Relaxed structures: I41/a BaWO4(001) on I4mm BaSrTi2O6(110) [perovskite (100)]

1 cell of BaWO4(001) on 1 of BaSrTi2O6(110), with [010] along [1-11]; the film is strained by −0.1% and −0.6% in the plane and −0.6% along its normal. The learned potential PET-MAD placed the film on the substrate, for up to three pairs of terminations. DFT then relaxed up to 6 Å on each side of the interface, with the rest of the substrate held and the rest of the film rigid, and the same atoms of each slab alone.

The interface (11 Ba, 54 O, 5 Sr, 10 Ti and 6 W atoms), relaxed in r2SCAN+rVV10:
86
Lattice="5.5915 0 0 -0.0288 5.5914 0 0 0 50.4" pbc="T T F"
O 2.719 0.034 6.688
Ba 2.768 2.816 6.678
O 5.54 2.867 6.688
Sr 0 0.008 6.963
Ti 2.793 0.007 8.586
O 4.146 1.434 8.597
O 1.347 1.451 8.613
Ti -0.013 2.805 8.585
O 1.335 4.23 8.629
O 4.117 4.235 8.611
Ba 5.572 0.024 10.643
O 2.752 0.059 10.616
Sr 2.778 2.807 10.638
O 5.513 2.838 10.616
O 1.331 1.457 12.572
O 4.134 1.45 12.567
Ti -0.013 2.795 12.572
O 1.324 4.246 12.577
O 4.112 4.253 12.572
Ti 2.768 5.59 12.572
O 2.739 0.049 14.544
Sr 5.584 0.007 14.544
Ba 2.758 2.819 14.544
O 5.528 2.852 14.544
O 1.331 1.457 16.515
O 4.134 1.45 16.521
Ti -0.013 2.795 16.515
O 1.324 4.246 16.51
O 4.112 4.253 16.515
Ti 2.768 5.59 16.515
Ba 5.568 0.024 18.487
O 2.747 0.056 18.487
Sr 2.774 2.803 18.487
O 5.521 2.845 18.487
Ti 2.842 0.026 20.445
O 1.327 1.463 20.406
Ti 0.053 2.82 20.44
O 1.317 4.225 20.428
O 4.118 1.441 20.468
O 4.104 4.261 20.491
O 2.6 0.074 22.417
O 0.034 2.802 22.439
Ba 2.786 2.825 22.448
Sr 0.049 0.069 22.506
O 4.13 4.275 24.138
Ti 2.948 0.03 24.295
O 4.138 1.377 24.263
Ti 0.07 2.904 24.334
O 1.249 4.295 24.474
O 1.293 1.51 24.607
O 4.878 2.909 26.36
O 3.13 5.263 26.433
Ba 0.748 0.749 27.066
W 3.708 3.834 27.343
O 2.313 2.901 27.946
O 4.732 4.541 28.605
O 2.331 0.09 29.344
O 4.847 1.652 29.251
W 3.684 0.781 30.294
Ba 0.912 3.557 30.332
O 2.924 2.037 31.312
O 4.493 5.157 31.314
O 0.126 2.036 32.411
O 1.695 5.154 32.413
W 0.924 0.799 33.422
Ba 3.707 3.595 33.421
O 5.282 0.002 34.437
O 2.157 1.598 34.436
O 5.269 2.796 35.53
O 2.145 4.393 35.528
Ba 3.721 0.799 36.545
W 0.912 3.596 36.542
O 1.712 2.362 37.554
O 0.114 4.832 37.553
O 4.505 2.358 38.654
O 2.908 4.832 38.652
Ba 0.926 0.801 39.655
W 3.705 3.595 39.66
O 2.449 2.818 40.661
O 4.962 4.375 40.659
O 5.025 1.629 41.765
O 2.386 5.565 41.764
W 3.719 0.801 42.695
Ba 0.91 3.599 42.805
O 2.919 2.006 43.708
O 4.489 5.188 43.709

The strained slab of I41/a BaWO4(001) alone (6 Ba, 24 O and 6 W atoms), relaxed in r2SCAN+rVV10:
36
Lattice="5.5915 0 0 -0.0288 5.5914 0 0 0 30.72" pbc="T T F"
O 4.511 2.424 6.651
O 2.918 4.818 6.651
Ba 0.931 0.823 7.547
W 3.713 3.62 7.674
O 2.412 2.786 8.606
O 5.012 4.454 8.61
O 2.474 0.039 9.677
O 4.981 1.609 9.675
W 3.729 0.823 10.68
Ba 0.918 3.619 10.699
O 2.93 2.06 11.689
O 4.5 5.18 11.69
O 0.132 2.059 12.788
O 1.701 5.177 12.79
W 0.93 0.822 13.799
Ba 3.713 3.618 13.797
O 5.288 0.024 14.813
O 2.163 1.621 14.812
O 5.275 2.819 15.907
O 2.151 4.416 15.904
Ba 3.727 0.822 16.921
W 0.918 3.619 16.919
O 1.718 2.385 17.931
O 0.12 4.855 17.93
O 4.511 2.381 19.03
O 2.914 4.855 19.029
Ba 0.932 0.824 20.031
W 3.712 3.618 20.036
O 2.455 2.841 21.038
O 4.968 4.398 21.035
O 5.031 1.651 22.141
O 2.392 5.588 22.14
W 3.725 0.824 23.072
Ba 0.916 3.622 23.182
O 2.925 2.029 24.085
O 4.495 5.211 24.086

The interface (11 Ba, 54 O, 5 Sr, 10 Ti and 6 W atoms), relaxed in r2SCAN+rVV10:
86
Lattice="5.5915 0 0 -0.0288 5.5914 0 0 0 50.4" pbc="T T F"
O 4.052 1.434 6.532
O 1.283 1.476 6.539
O 1.266 4.208 6.527
O 4.03 4.243 6.545
Ti 2.86 0.03 6.645
Ti 0.057 2.826 6.643
Ba 5.584 0.033 8.446
Sr 2.8 2.828 8.366
O 2.732 0.042 8.503
O 5.501 2.837 8.502
Ti 2.846 0.019 10.496
O 1.295 1.448 10.487
O 4.104 1.436 10.469
Ti 0.034 2.813 10.496
O 1.292 4.233 10.485
O 4.089 4.255 10.475
O 2.739 0.049 12.441
Sr 5.584 0.007 12.441
Ba 2.758 2.819 12.441
O 5.528 2.852 12.441
O 1.331 1.457 14.413
O 4.134 1.45 14.418
Ti -0.013 2.795 14.413
O 1.324 4.246 14.408
O 4.112 4.253 14.413
Ti 2.768 5.59 14.413
Ba 5.568 0.024 16.385
O 2.747 0.056 16.385
Sr 2.774 2.803 16.385
O 5.521 2.845 16.385
O 1.331 1.457 18.356
O 4.134 1.45 18.352
Ti -0.013 2.795 18.356
O 1.324 4.246 18.362
O 4.112 4.253 18.356
Ti 2.768 5.59 18.356
Sr 5.568 0.042 20.293
O 2.762 0.052 20.307
Ba 2.756 2.837 20.298
O 5.521 2.82 20.335
O 1.348 1.453 22.302
Ti 5.556 2.892 22.322
O 1.314 4.232 22.252
O 4.161 4.235 22.315
Ti 2.748 0.088 22.351
O 4.146 1.454 22.369
Sr 2.755 2.895 24.031
Ba 5.544 0.091 24.211
O 2.638 5.537 24.183
O 0.038 2.878 24.377
O 2.729 2.01 26.436
O 4.214 5.102 26.542
Ba 0.228 3.107 27.165
W 3.164 0.593 27.429
O 1.638 5.352 27.976
O 4.228 1.304 28.671
O 1.78 2.453 29.409
O 4.293 4.006 29.353
Ba 0.374 0.324 30.415
W 3.128 3.13 30.383
O 3.958 1.91 31.4
O 2.36 4.38 31.399
O 1.159 1.906 32.5
O 5.153 4.38 32.498
Ba 3.171 0.347 33.508
W 0.36 3.143 33.509
O 4.717 2.345 34.524
O 1.593 3.942 34.522
O 1.61 1.146 35.614
O 4.705 5.14 35.617
W 0.376 0.348 36.629
Ba 3.156 3.143 36.631
O 5.17 1.585 37.64
O 1.148 4.705 37.641
O 2.372 1.585 38.739
O 3.941 4.702 38.741
W 3.17 0.347 39.747
Ba 0.362 3.144 39.742
O 4.426 1.128 40.746
O 1.885 5.162 40.748
O 1.851 2.318 41.851
O 4.461 3.972 41.851
W 3.155 3.145 42.782
Ba 0.374 0.351 42.892
O 3.953 1.941 43.796
O 2.355 4.35 43.795
